Relaxed structures from a DFT study of Li on Ge's site in GeSi3 (P-4m2)

They can include metastable forms and reference structures, such as a clean host or a free molecule. Learned potentials proposed many of the starting structures, and made any amorphous part.

A periodic cell (Ge11LiSi36, charge -3), relaxed in r2SCAN:
48
Lattice="-3.8855 -7.7711 -5.4926 3.8855 -7.7711 5.4926 -7.7711 3.8855 5.4926" pbc="T T T"
Li -3.855 -7.755 -5.451
Si -5.793 -5.801 -2.752
Si -1.986 -9.749 -2.746
Si -1.976 -5.774 -2.733
Si -1.925 -11.682 -1.409
Si -5.82 -7.771 -1.432
Si -1.93 -7.762 -1.445
Si -5.841 -3.887 -1.38
Si -1.904 -3.86 -1.388
Ge -0.019 -11.692 0.044
Ge -3.865 -7.762 -0.024
Ge -0.015 -7.765 -0.001
Ge -7.812 -3.867 -0.031
Ge -3.867 -3.87 -0.002
Ge 0.009 -3.843 0.051
Si 0.012 -13.633 1.402
Si -3.888 -9.701 1.38
Si 0.005 -9.726 1.37
Si -7.803 -5.816 1.39
Si -3.887 -5.825 1.394
Si 0.009 -5.816 1.379
Si -7.805 -1.94 1.402
Si -3.87 -1.925 1.396
Si -0.003 -1.887 1.388
Si -5.809 -9.747 2.738
Si -1.941 -9.722 2.738
Si 1.917 -9.693 2.748
Si -5.848 -5.837 2.739
Si -1.939 -5.836 2.746
Si -1.909 -1.973 2.744
Si -5.833 -1.926 2.732
Si 1.921 -5.878 2.758
Si -5.891 -11.657 4.083
Si -5.865 -7.792 4.08
Si -1.942 -7.785 4.091
Si 2.053 -7.795 4.104
Si -5.836 -3.882 4.077
Si -1.967 -3.893 4.099
Si -5.839 0.02 4.082
Ge 0.056 -7.781 5.424
Ge -3.906 -7.771 5.479
Ge -3.902 -3.907 5.512
Ge 0.004 -3.9 5.491
Ge -3.879 -0.002 5.482
Si -3.894 -5.851 6.911
Si 0.019 -5.863 6.877
Si -3.893 -1.942 6.899
Si -1.908 -5.8 8.227

A periodic cell (Ge11LiSi36, charge -1), relaxed in r2SCAN:
48
Lattice="-3.8855 -7.7711 -5.4926 3.8855 -7.7711 5.4926 -7.7711 3.8855 5.4926" pbc="T T T"
Si -5.798 -5.875 -2.773
Si -1.909 -9.717 -2.669
Si -1.938 -11.693 -1.391
Si -5.849 -7.761 -1.356
Si -1.915 -7.746 -1.383
Si -5.786 -3.904 -1.418
Si -1.953 -3.847 -1.417
Ge -0.001 -11.816 0.009
Ge -3.879 -11.658 0.013
Ge 0.008 -7.763 0.021
Ge -7.787 -7.748 0.046
Ge -3.866 -7.745 0.001
Ge -7.737 -3.864 -0.043
Ge -3.87 -3.867 0.012
Ge -0.021 -3.749 0.001
Si 0.017 -13.863 1.353
Si 0.011 -9.782 1.388
Si -3.867 -9.69 1.379
Si -7.784 -5.784 1.408
Si -3.895 -5.811 1.416
Si -0.009 -5.769 1.398
Si -7.756 -1.928 1.392
Si -3.886 -1.91 1.407
Si -0.019 -1.899 1.638
Si -5.783 -9.691 2.723
Si -1.93 -9.726 2.735
Si 1.907 -5.83 2.736
Si -9.712 -1.953 2.723
Si 1.913 -9.67 2.751
Si -5.846 -5.794 2.763
Si -1.949 -5.821 2.757
Si -1.993 -1.958 2.835
Si -5.831 -1.888 2.762
Si -5.814 -11.553 4.11
Si -5.842 -7.76 4.084
Si -1.956 -7.778 4.093
Si 1.934 -7.723 4.102
Si -1.967 -3.914 4.144
Si -5.828 -3.846 4.1
Si -5.827 0.075 4.106
Li -7.755 3.409 5.249
Ge -0.006 -7.759 5.46
Ge -3.902 -7.748 5.494
Ge -3.904 -3.878 5.534
Si -3.891 -5.821 6.933
Si -0.009 -5.837 6.906
Si -3.888 -1.927 6.925
Si -1.925 -5.743 8.265

A periodic cell (Ge11LiSi36, charge -1, atomic moments summing to 0.9 μB), relaxed in r2SCAN:
48
Lattice="-3.8855 -7.7711 -5.4926 3.8855 -7.7711 5.4926 -7.7711 3.8855 5.4926" pbc="T T T"
Si -1.944 -9.736 -2.697
Si -5.832 -5.809 -2.711
Si -1.932 -5.785 -2.691
Si -1.919 -11.693 -1.389
Si -5.838 -7.767 -1.394
Si -1.917 -7.761 -1.398
Si -5.883 -3.874 -1.37
Si -1.945 -3.849 -1.365
Ge 0.012 -11.738 0.02
Ge -3.872 -7.755 -0.013
Ge 0.009 -7.769 0.013
Ge -7.879 -3.874 -0.01
Ge -3.911 -3.871 0.02
Ge -0.005 -3.799 0.03
Li -11.609 -3.861 0.055
Si 0.007 -9.752 1.381
Si -3.873 -9.706 1.37
Si -7.812 -5.824 1.396
Si -3.893 -5.827 1.406
Si 0.001 -5.797 1.385
Si -7.805 -1.932 1.395
Si -3.874 -1.926 1.408
Si 0.011 -13.597 1.525
Si 0.001 -1.915 1.505
Si -5.823 -9.709 2.681
Si -1.938 -9.729 2.736
Si -5.854 -5.834 2.735
Si -1.937 -5.828 2.744
Si -5.844 -1.928 2.728
Si -1.945 -1.961 2.784
Si -5.879 -11.662 3.958
Si 2.045 -7.788 3.995
Si -5.836 -7.795 4.063
Si -1.898 -7.786 4.072
Si -5.837 -3.883 4.069
Si -1.954 -3.902 4.109
Si -5.856 0.02 4.072
Ge -3.869 -7.787 5.448
Ge 0.107 -7.787 5.441
Ge -3.905 -3.903 5.491
Ge 0.01 -3.9 5.49
Ge -3.908 0.011 5.477
Si -3.894 -5.864 6.86
Si 0.034 -5.856 6.867
Si -3.899 -1.935 6.858
Si -5.831 -5.851 8.204
Si -1.927 -5.845 8.173
Si -5.834 -1.945 8.211

A periodic cell (Ge11LiSi36, charge +1), relaxed in r2SCAN:
48
Lattice="-3.8855 -7.7711 -5.4926 3.8855 -7.7711 5.4926 -7.7711 3.8855 5.4926" pbc="T T T"
Si -1.989 -9.712 -2.706
Si -5.912 -5.799 -2.678
Si -1.985 -5.797 -2.712
Si -1.916 -11.667 -1.367
Si -5.874 -7.764 -1.373
Si -1.951 -7.753 -1.373
Si -5.958 -3.851 -1.362
Si -1.999 -3.869 -1.345
Ge -3.907 -7.75 -0.007
Ge -8.013 -3.874 -0.044
Ge -3.976 -3.876 0.031
Ge -0.036 -3.858 0.019
Li -10.83 -3.878 0.501
Si -3.864 -9.704 1.365
Si -7.867 -5.823 1.378
Si -3.915 -5.831 1.416
Si -7.864 -1.927 1.371
Si -3.922 -1.925 1.412
Si 0.05 -9.704 1.466
Si 0.037 -5.842 1.48
Si -0.101 -13.492 1.561
Si -0.115 -2.036 1.559
Si -5.847 -9.669 2.613
Si -1.936 -9.722 2.736
Si -5.892 -5.823 2.713
Si -5.903 -1.937 2.705
Si -1.945 -5.832 2.753
Si -2.037 -1.967 2.823
Si -6.065 -11.666 3.802
Si -5.823 -7.787 4.036
Si -1.816 -7.788 4.079
Si -5.855 -3.883 4.055
Si -1.958 -3.923 4.13
Si -5.904 0.009 4.051
Si 2.419 -7.788 4.173
Ge -3.843 -7.807 5.403
Ge -7.732 -7.794 5.504
Ge 0.249 -7.787 5.453
Ge -7.759 -3.875 5.505
Ge -3.926 -3.903 5.473
Ge 0.009 -3.895 5.492
Ge -3.966 0.025 5.453
Si -3.919 -5.89 6.808
Si -3.916 -1.919 6.817
Si 0.015 -5.853 6.862
Si -1.977 -5.894 8.104
Si -5.744 -5.834 8.271
Si -5.741 -1.956 8.283

A periodic cell (Ge11LiSi36, charge +1, atomic moments summing to 0.8 μB), relaxed in r2SCAN:
48
Lattice="-3.8855 -7.7711 -5.4926 3.8855 -7.7711 5.4926 -7.7711 3.8855 5.4926" pbc="T T T"
Si -1.953 -9.709 -2.714
Si -5.844 -5.832 -2.714
Si -1.937 -5.821 -2.721
Si -1.956 -11.678 -1.389
Si -5.844 -7.767 -1.367
Si -1.921 -7.763 -1.387
Si -5.816 -3.878 -1.372
Si -1.951 -3.864 -1.379
Ge -0.011 -11.78 -0.007
Ge -7.783 -7.767 0.024
Ge 0.01 -7.772 0.013
Ge -3.871 -7.749 -0.01
Ge -7.749 -3.884 0.048
Ge -3.877 -3.881 0.028
Si -0.01 -9.767 1.398
Si -3.867 -9.697 1.381
Si -7.792 -5.838 1.431
Si -3.896 -5.831 1.418
Si -0.015 -5.781 1.395
Si -7.781 -1.92 1.418
Si -3.895 -1.944 1.429
Si -0.013 -13.678 1.501
Si -0.02 -1.863 1.493
Si -5.818 -9.678 2.701
Si -1.944 -5.817 2.746
Si -1.942 -9.728 2.75
Si -5.843 -5.832 2.759
Si -5.843 -1.937 2.76
Si -1.962 -1.933 2.779
Si -5.584 -11.655 3.908
Si 1.795 -7.785 3.964
Si -5.835 -7.781 4.094
Si -1.94 -7.775 4.076
Si -5.835 -3.886 4.09
Si -1.949 -3.894 4.105
Si -5.827 0.008 4.099
Ge -3.882 -7.782 5.474
Ge -0.002 -7.792 5.497
Ge -3.893 -3.891 5.489
Ge -0.008 -3.885 5.499
Ge -7.773 0.123 5.481
Si -3.886 -5.843 6.873
Si 0.019 -5.838 6.882
Si -3.897 -1.954 6.889
Si -5.828 -5.873 8.195
Si -1.933 -5.865 8.194
Si -5.845 -1.913 8.206
Li -3.806 -3.881 10.696

A periodic cell (Ge11LiSi36, charge -2, atomic moments summing to 0.5 μB), relaxed in r2SCAN:
48
Lattice="-3.8855 -7.7711 -5.4926 3.8855 -7.7711 5.4926 -7.7711 3.8855 5.4926" pbc="T T T"
Si -1.95 -9.734 -2.722
Si -5.83 -5.815 -2.729
Si -1.934 -5.792 -2.717
Si -1.939 -11.697 -1.415
Si -5.84 -7.769 -1.396
Si -1.919 -7.764 -1.412
Si -5.831 -3.878 -1.38
Si -1.919 -3.845 -1.394
Ge -0.011 -11.745 0.004
Ge -3.869 -7.76 -0.018
Ge 0.004 -7.771 0.008
Ge -7.801 -3.874 -0.04
Ge -3.87 -3.872 0.003
Ge 0.009 -3.797 0.016
Si 0.006 -9.76 1.375
Si -3.884 -9.705 1.374
Si -7.793 -5.813 1.39
Si -3.887 -5.825 1.397
Si 0.003 -5.793 1.377
Si -7.788 -1.942 1.388
Si -3.878 -1.92 1.391
Si 0.008 -13.634 1.489
Si 0 -1.879 1.465
Si -5.803 -9.749 2.722
Si -1.941 -9.725 2.731
Si 1.921 -9.696 2.731
Si 1.913 -5.872 2.741
Si -5.846 -5.835 2.739
Si -1.94 -5.828 2.741
Si -5.834 -1.927 2.732
Si -1.94 -1.953 2.764
Si -5.868 -11.659 4.067
Si -5.847 -7.802 4.066
Si -1.946 -7.782 4.08
Si 2.016 -7.79 4.089
Si -5.832 -3.882 4.075
Si -1.962 -3.894 4.1
Si -5.831 0.028 4.072
Ge 0.037 -7.783 5.418
Li -7.743 -11.636 5.479
Ge -3.902 -7.772 5.472
Ge -3.9 -3.901 5.505
Ge 0.003 -3.898 5.486
Ge -3.898 -0.006 5.503
Si -3.89 -5.85 6.899
Si 0.011 -5.864 6.864
Si -3.895 -1.95 6.902
Si -1.909 -5.801 8.213

A periodic cell (Ge11LiSi36, atomic moments summing to 0.4 μB), relaxed in r2SCAN:
48
Lattice="-3.8855 -7.7711 -5.4926 3.8855 -7.7711 5.4926 -7.7711 3.8855 5.4926" pbc="T T T"
Si -1.941 -9.722 -2.671
Si -5.875 -5.818 -2.682
Si -1.912 -5.791 -2.663
Si -1.94 -11.71 -1.385
Si -5.859 -7.769 -1.355
Si -1.916 -7.76 -1.362
Si -5.873 -3.864 -1.352
Si -1.953 -3.829 -1.352
Ge 0.001 -11.781 0.008
Ge -3.881 -7.753 -0.002
Ge 0.016 -7.769 0.029
Ge -7.857 -3.884 0.016
Ge -3.909 -3.875 0.036
Ge -0.008 -3.756 0.025
Si 0.004 -9.772 1.407
Si -3.875 -9.709 1.374
Si -7.817 -5.833 1.421
Si -3.903 -5.832 1.421
Si -0.003 -5.782 1.41
Si -7.806 -1.926 1.403
Si -3.894 -1.921 1.416
Si -0.008 -13.586 1.621
Si -0.011 -1.879 1.554
Si -5.83 -9.699 2.67
Si -1.946 -9.731 2.74
Si 1.925 -5.853 2.737
Si -1.946 -5.825 2.748
Si -5.857 -1.934 2.742
Si -5.861 -5.839 2.751
Si -1.975 -1.94 2.797
Si -5.761 -11.678 3.899
Si -5.837 -7.807 4.076
Si -1.901 -7.785 4.079
Si 2.084 -7.798 4.055
Si -5.841 -3.888 4.082
Si -1.954 -3.903 4.114
Si -5.858 0.017 4.085
Ge -3.871 -7.79 5.449
Ge 0.103 -7.798 5.429
Li -7.587 -11.554 5.48
Ge -3.904 -3.9 5.492
Ge 0 -3.901 5.495
Ge -3.928 0.005 5.506
Si -3.903 -5.866 6.862
Si 0.026 -5.87 6.856
Si -3.919 -1.947 6.876
Si -1.93 -5.873 8.154
Si -5.833 -5.837 8.212

A periodic cell (Ge11LiSi36, charge +1, atomic moments summing to 0.8 μB), relaxed in r2SCAN:
48
Lattice="-3.8855 -7.7711 -5.4926 3.8855 -7.7711 5.4926 -7.7711 3.8855 5.4926" pbc="T T T"
Si -1.932 -9.711 -2.689
Si -5.818 -5.85 -2.732
Si -1.945 -5.838 -2.736
Si -1.953 -11.678 -1.37
Si -5.846 -7.766 -1.359
Si -1.936 -7.76 -1.373
Si -5.81 -3.891 -1.389
Si -1.971 -3.876 -1.384
Ge -0.007 -11.779 0.005
Ge -7.786 -7.758 0.03
Ge -3.882 -7.751 0.009
Ge 0 -7.77 0.013
Ge -7.739 -3.887 0.039
Ge -3.89 -3.879 0.033
Ge -0.016 -3.781 -0.018
Si 0 -13.746 1.434
Si -0.016 -9.762 1.402
Si -3.871 -9.7 1.39
Si -7.786 -5.831 1.434
Si -3.897 -5.826 1.426
Si -0.023 -5.787 1.405
Si -7.773 -1.931 1.421
Si -3.891 -1.939 1.429
Si -0.017 -1.943 1.564
Si -5.819 -9.669 2.714
Si -1.945 -9.726 2.757
Si -5.842 -5.819 2.768
Si -1.951 -5.819 2.761
Si -5.838 -1.928 2.766
Si -1.976 -1.944 2.807
Si 1.724 -7.76 3.944
Si -5.632 -11.626 3.964
Si -5.838 -7.769 4.101
Si -1.961 -7.776 4.092
Si -5.838 -3.875 4.102
Si -1.958 -3.904 4.129
Si -5.828 0.017 4.108
Ge -3.897 -7.778 5.497
Ge -0.035 -7.772 5.523
Ge -3.903 -3.886 5.508
Ge -0.01 -3.886 5.509
Si -3.891 -5.833 6.892
Si 0.013 -5.823 6.909
Si -3.894 -1.943 6.895
Si -5.839 -5.869 8.211
Si -1.943 -5.841 8.224
Si -5.848 -1.895 8.206
Li -3.9 -4.147 10.669

A periodic cell (Ge11LiSi36, charge +1, atomic moments summing to 0.8 μB), relaxed in r2SCAN:
48
Lattice="-3.8855 -7.7711 -5.4926 3.8855 -7.7711 5.4926 -7.7711 3.8855 5.4926" pbc="T T T"
Si -1.949 -9.696 -2.747
Si -5.839 -5.836 -2.729
Si -1.971 -11.68 -1.433
Si -5.851 -7.768 -1.38
Si -1.936 -7.769 -1.398
Si -5.817 -3.875 -1.398
Si -1.959 -3.863 -1.405
Ge -3.886 -7.754 -0.014
Ge -7.742 -3.888 0.028
Ge -3.885 -3.879 0.007
Si -0.026 -9.774 1.359
Si -3.875 -9.712 1.362
Si -7.783 -5.838 1.408
Si -3.894 -5.828 1.399
Si -0.029 -5.773 1.356
Si -7.772 -1.926 1.397
Si -3.887 -1.944 1.409
Si -0.002 -1.785 1.428
Si -0.001 -13.683 1.494
Si -5.823 -9.699 2.696
Si -1.948 -9.726 2.728
Si -5.841 -5.834 2.74
Si -1.946 -5.814 2.728
Si -5.837 -1.939 2.74
Si -1.942 -1.915 2.743
Si -9.697 -1.944 2.759
Si -5.622 -11.671 3.94
Si 1.655 -7.796 3.856
Si -5.838 -7.789 4.069
Si -1.962 -7.774 4.059
Si -5.835 -3.889 4.069
Si -1.941 -3.881 4.07
Si -5.832 0.008 4.078
Ge -7.795 -7.902 5.441
Ge -3.898 -7.781 5.462
Ge -0.041 -7.787 5.496
Ge -7.768 -3.886 5.472
Ge -3.889 -3.885 5.457
Ge -0.008 -3.889 5.469
Ge -3.905 0.002 5.499
Ge -7.781 0.143 5.453
Si -3.884 -5.833 6.847
Si 0.024 -5.828 6.863
Si -3.893 -1.958 6.865
Si -5.846 -5.891 8.149
Si -1.932 -5.863 8.178
Si -5.858 -1.911 8.16
Li -3.958 -3.738 10.558

A periodic cell (Ge11LiSi36, atomic moments summing to 0.5 μB), relaxed in r2SCAN:
48
Lattice="-3.8855 -7.7711 -5.4926 3.8855 -7.7711 5.4926 -7.7711 3.8855 5.4926" pbc="T T T"
Li -3.89 -7.756 -5.461
Si -1.902 -9.746 -2.655
Si -5.836 -5.836 -2.671
Si -1.886 -5.817 -2.654
Si -1.916 -11.727 -1.363
Si -5.829 -7.787 -1.342
Si -1.9 -7.783 -1.348
Si -5.864 -3.886 -1.334
Si -1.937 -3.859 -1.335
Ge -3.861 -11.691 0.023
Ge -3.859 -7.78 0.022
Ge -7.86 -3.9 0.014
Ge -3.896 -3.898 0.049
Ge 0.017 -3.78 0.028
Si 0.021 -9.796 1.41
Si -3.859 -9.734 1.402
Si -3.877 -5.852 1.438
Si -7.786 -5.844 1.426
Si 0.016 -5.803 1.414
Si -7.776 -1.952 1.416
Si -3.862 -1.947 1.433
Si 0.028 -13.609 1.618
Si 0.025 -1.941 1.591
Si -5.806 -9.742 2.707
Si -1.921 -9.756 2.755
Si -5.835 -5.858 2.763
Si -1.919 -5.844 2.763
Si -5.826 -1.951 2.754
Si -1.946 -1.967 2.819
Si -5.876 -11.69 4.004
Si 2.01 -7.813 3.991
Si -5.81 -7.827 4.083
Si -1.883 -7.807 4.09
Si -5.815 -3.906 4.095
Si -1.931 -3.928 4.137
Si -5.829 0.003 4.093
Ge -7.74 -7.919 5.508
Ge -3.849 -7.812 5.465
Ge 0.107 -7.808 5.465
Ge -7.734 -3.906 5.529
Ge -3.883 -3.921 5.511
Ge -3.9 -0.012 5.516
Si -3.867 -5.889 6.878
Si 0.046 -5.876 6.892
Si -3.88 -1.962 6.887
Si -5.81 -5.887 8.206
Si -1.909 -5.862 8.196
Si -5.819 -1.959 8.22

A periodic cell (Ge11LiSi36, atomic moments summing to 0.4 μB), relaxed in r2SCAN:
48
Lattice="-3.8855 -7.7711 -5.4926 3.8855 -7.7711 5.4926 -7.7711 3.8855 5.4926" pbc="T T T"
Si -5.816 -5.847 -2.732
Si -1.932 -5.818 -2.723
Si -1.894 -9.719 -2.639
Si -1.922 -11.696 -1.366
Si -1.913 -7.741 -1.363
Si -5.843 -3.884 -1.389
Si -1.976 -3.842 -1.382
Si -5.852 -7.753 -1.348
Ge -3.875 -11.656 0.015
Ge 0.016 -7.762 0.027
Ge -7.802 -7.74 0.025
Ge -3.872 -7.74 0.007
Ge -7.822 -3.862 -0.007
Ge -3.909 -3.865 0.033
Ge -0.025 -3.741 0.004
Si 0.013 -13.775 1.448
Si 0.006 -9.779 1.391
Si -3.865 -9.691 1.378
Si -7.799 -5.799 1.414
Si -3.895 -5.813 1.427
Si -0.009 -5.767 1.402
Si -7.78 -1.913 1.398
Si -3.883 -1.91 1.415
Si -0.006 -1.968 1.688
Si -5.812 -9.664 2.684
Si -1.933 -9.726 2.739
Si 1.922 -5.798 2.717
Si -5.842 -1.897 2.75
Si -5.852 -5.8 2.758
Si -1.942 -5.814 2.759
Si -1.999 -1.952 2.847
Si -5.801 -11.596 3.967
Si 1.967 -7.741 3.997
Si -5.83 -7.765 4.078
Si -1.909 -7.778 4.08
Si -5.834 -3.852 4.09
Si -1.961 -3.912 4.15
Si -5.845 0.058 4.095
Li -7.735 3.45 5.353
Ge -7.751 -7.92 5.511
Ge -3.869 -7.762 5.462
Ge 0.07 -7.765 5.46
Ge -3.911 -3.882 5.517
Si -3.896 -5.841 6.886
Si 0.024 -5.837 6.89
Si -3.901 -1.921 6.885
Si -5.841 -5.83 8.211
Si -1.932 -5.807 8.199

A periodic cell (Ge11LiSi36, charge -1), relaxed in r2SCAN:
48
Lattice="-3.8855 -7.7711 -5.4926 3.8855 -7.7711 5.4926 -7.7711 3.8855 5.4926" pbc="T T T"
Si -5.784 -5.873 -2.719
Si -1.923 -11.719 -1.443
Si -5.831 -7.798 -1.361
Si -1.895 -7.804 -1.393
Si -5.828 -3.919 -1.379
Si -1.94 -3.91 -1.422
Ge -7.838 -3.909 -0.058
Ge -3.832 -11.696 -0.002
Ge -3.845 -7.79 -0.002
Ge -3.871 -3.907 0.013
Si 0.008 -13.867 1.416
Si 0.06 -9.791 1.403
Si -3.825 -9.738 1.389
Si -3.848 -5.86 1.416
Si -7.774 -5.828 1.388
Si 0.035 -5.759 1.352
Si -7.764 -1.977 1.373
Si -3.854 -1.98 1.45
Si -0.016 -1.731 1.449
Si -5.758 -9.791 2.718
Si -5.823 -5.871 2.737
Si -1.879 -5.86 2.75
Si -9.707 -5.847 2.746
Si -9.698 -2.004 2.731
Si -5.833 -1.953 2.741
Si -1.88 -9.77 2.751
Si -1.914 -1.974 2.802
Si 1.034 -7.833 3.387
Si -5.985 -11.669 4.112
Si -5.824 -7.845 4.056
Si -1.872 -7.82 4.096
Si -5.812 -3.913 4.059
Si -1.908 -3.94 4.113
Si -5.815 0.029 4.052
Li 3.231 -7.843 4.892
Ge -3.874 -7.82 5.441
Ge -7.768 0.157 5.448
Ge -7.762 -7.967 5.466
Ge -7.729 -3.897 5.489
Ge -3.873 -3.921 5.482
Ge -3.897 -0.014 5.506
Ge 0.038 -7.824 5.552
Si -3.819 -5.891 6.851
Si 0.055 -5.86 6.906
Si -3.831 -1.97 6.876
Si -5.801 -1.92 8.146
Si -5.757 -5.939 8.166
Si -1.884 -5.796 8.208

A periodic cell (Ge11LiSi36, charge -2, atomic moments summing to 0.5 μB), relaxed in r2SCAN:
48
Lattice="-3.8855 -7.7711 -5.4926 3.8855 -7.7711 5.4926 -7.7711 3.8855 5.4926" pbc="T T T"
Si -1.999 -9.735 -2.686
Si -5.844 -5.84 -2.707
Si -1.968 -5.796 -2.697
Si -1.973 -11.696 -1.371
Si -5.842 -7.77 -1.359
Si -1.936 -7.761 -1.392
Si -1.948 -3.85 -1.363
Si -5.878 -3.9 -1.335
Ge -3.869 -7.776 0.021
Ge -0.02 -7.773 0.034
Ge -3.893 -3.882 0.037
Ge -0.038 -11.746 0.067
Ge -7.804 -3.896 0.109
Ge -0.029 -3.793 0.073
Si -0.035 -9.753 1.432
Si -3.906 -5.837 1.423
Si -0.029 -5.803 1.429
Si -7.806 -1.92 1.449
Si -3.883 -1.931 1.418
Si -0.003 -1.756 1.407
Si -0.009 -13.744 1.453
Si -3.932 -9.72 1.45
Si -7.828 -5.855 1.473
Si -5.902 -9.655 2.742
Si -1.979 -9.728 2.792
Si 1.908 -9.691 2.759
Si 1.886 -5.884 2.791
Si -5.858 -5.837 2.784
Si -1.965 -5.837 2.779
Si -5.841 -1.936 2.775
Si -1.931 -1.922 2.765
Si -5.011 -11.663 3.475
Si -5.867 -7.776 4.136
Si -1.891 -7.786 4.108
Si 2.162 -7.805 4.143
Si -5.847 -3.888 4.108
Si -1.943 -3.878 4.106
Si -5.874 -0.005 4.132
Li -7.149 -11.623 5.112
Ge 0.124 -7.803 5.445
Ge -3.869 -7.791 5.483
Ge -3.896 -3.891 5.51
Ge -3.915 0.003 5.522
Ge -0.025 -3.91 5.554
Si -3.931 -5.859 6.889
Si -0.013 -5.894 6.907
Si -3.961 -1.942 6.91
Si -1.976 -5.913 8.204

A periodic cell (Ge11LiSi36, charge -2, atomic moments summing to 0.5 μB), relaxed in r2SCAN:
48
Lattice="-3.8855 -7.7711 -5.4926 3.8855 -7.7711 5.4926 -7.7711 3.8855 5.4926" pbc="T T T"
Si -1.956 -9.738 -2.737
Si -5.838 -5.818 -2.745
Si -1.95 -5.799 -2.741
Si -1.953 -11.704 -1.432
Si -5.841 -7.767 -1.407
Si -1.926 -7.767 -1.435
Si -5.836 -3.881 -1.389
Si -1.927 -3.851 -1.415
Ge -7.807 -3.872 -0.05
Ge -0.036 -11.779 -0.007
Ge -3.867 -7.761 -0.03
Ge -0.009 -7.786 -0.005
Ge -3.869 -3.877 -0.01
Si -0.003 -9.786 1.351
Si -3.89 -9.705 1.362
Si -7.799 -5.81 1.382
Si -3.894 -5.828 1.39
Si -0.007 -5.798 1.352
Si -7.795 -1.945 1.382
Si -3.882 -1.926 1.38
Si -0.005 -13.685 1.459
Si -0.006 -1.932 1.476
Si -5.804 -9.741 2.715
Si -1.946 -9.727 2.719
Si 1.904 -9.7 2.715
Si 1.892 -5.873 2.721
Si -5.854 -5.836 2.733
Si -1.944 -5.828 2.728
Si -5.838 -1.92 2.722
Si -1.949 -1.949 2.753
Si -5.849 -11.644 4.043
Si 1.964 -7.788 4.041
Si -5.862 -7.8 4.066
Si -1.954 -7.782 4.07
Si -5.84 -3.878 4.064
Si -1.979 -3.893 4.089
Si -5.829 0.034 4.064
Ge 0.03 -7.789 5.406
Ge -3.91 -7.775 5.464
Ge -3.91 -3.904 5.502
Ge -0.011 -3.901 5.472
Ge -3.895 -0.006 5.5
Ge -7.772 0.083 5.488
Si 0.001 -5.87 6.85
Si -3.899 -5.852 6.898
Si -3.903 -1.953 6.903
Si -1.911 -5.789 8.209
Li -3.887 -3.952 10.913

A periodic cell (Ge23LiSi72, charge -1), relaxed in r2SCAN:
96
Lattice="7.7711 0 -10.9852 3.8855 11.6566 -5.4926 7.7711 3.8855 10.9852" pbc="T T T"
Si 9.762 9.721 -13.747
Si 9.731 7.764 -12.405
Si 13.602 11.65 -12.396
Si 9.714 11.661 -12.393
Ge 7.758 3.809 -10.953
Ge 7.791 7.737 -11.009
Ge 11.66 7.756 -10.983
Ge 7.772 11.641 -10.985
Ge 11.657 11.647 -10.991
Si 7.716 1.831 -9.58
Si 7.768 5.788 -9.6
Si 11.651 5.81 -9.583
Si 7.787 9.678 -9.624
Si 11.659 9.71 -9.584
Si 15.552 13.588 -9.596
Si 9.654 1.931 -8.255
Si 9.7 9.707 -8.255
Si 5.838 1.972 -8.212
Si 5.833 5.807 -8.241
Si 9.703 5.799 -8.246
Si 13.606 9.709 -8.246
Si 13.61 13.594 -8.245
Si 5.809 11.56 -6.973
Si 5.801 3.883 -6.862
Si 9.714 3.857 -6.893
Si 5.827 7.751 -6.901
Si 9.697 7.763 -6.922
Si 13.602 7.766 -6.908
Si 9.683 11.638 -6.885
Si 13.605 11.655 -6.896
Ge 3.869 3.886 -5.462
Ge 7.767 3.873 -5.492
Ge 11.653 3.882 -5.495
Ge 3.904 7.784 -5.47
Ge 7.768 7.76 -5.5
Ge 11.636 7.784 -5.538
Ge 7.7 11.634 -5.5
Ge 11.65 11.649 -5.501
Ge 15.558 11.658 -5.497
Li 19.319 15.428 -5.485
Si 3.856 1.916 -4.074
Si 7.767 1.932 -4.082
Si 3.883 5.821 -4.077
Si 7.771 5.82 -4.088
Si 11.634 5.859 -4.137
Si 7.776 9.699 -4.083
Si 11.665 9.709 -4.1
Si 15.551 9.712 -4.097
Si 11.662 13.598 -4.097
Si 15.586 13.617 -4.109
Si 3.993 9.667 -4.008
Si 9.719 5.822 -2.755
Si 13.558 5.866 -2.82
Si 9.723 9.7 -2.755
Si 13.609 9.702 -2.756
Si 9.703 13.585 -2.768
Si 13.626 13.601 -2.772
Si 5.81 1.92 -2.744
Si 1.946 5.81 -2.741
Si 5.832 5.816 -2.741
Si 5.873 9.656 -2.682
Si 13.626 3.957 -1.527
Si 1.916 3.856 -1.392
Si 5.821 3.871 -1.404
Si 9.741 3.885 -1.4
Si 5.866 7.734 -1.353
Si 9.726 7.763 -1.401
Si 13.614 7.763 -1.408
Si 9.716 11.649 -1.415
Si 13.615 11.655 -1.424
Ge 3.874 3.862 -0.008
Ge 7.782 3.877 -0.017
Ge 11.734 3.896 -0.04
Ge 7.805 7.746 0.032
Ge 11.67 7.761 -0.007
Ge 7.767 11.648 -0.017
Ge 11.667 11.648 -0.025
Si 3.847 1.925 1.406
Si 7.79 5.807 1.417
Si 11.684 5.821 1.403
Si 7.786 9.718 1.404
Si 11.665 9.713 1.395
Si 11.656 13.586 1.382
Si 5.83 5.812 2.738
Si 9.737 5.816 2.743
Si 9.729 9.731 2.748
Si 13.619 13.549 2.691
Si 9.715 13.621 2.727
Si 5.822 3.872 4.083
Si 9.724 3.879 4.085
Si 9.727 7.775 4.08
Si 9.736 11.684 4.095
Ge 7.772 3.876 5.477
Ge 7.78 7.77 5.472
Si 7.761 5.832 6.872
Si 9.673 5.788 8.254
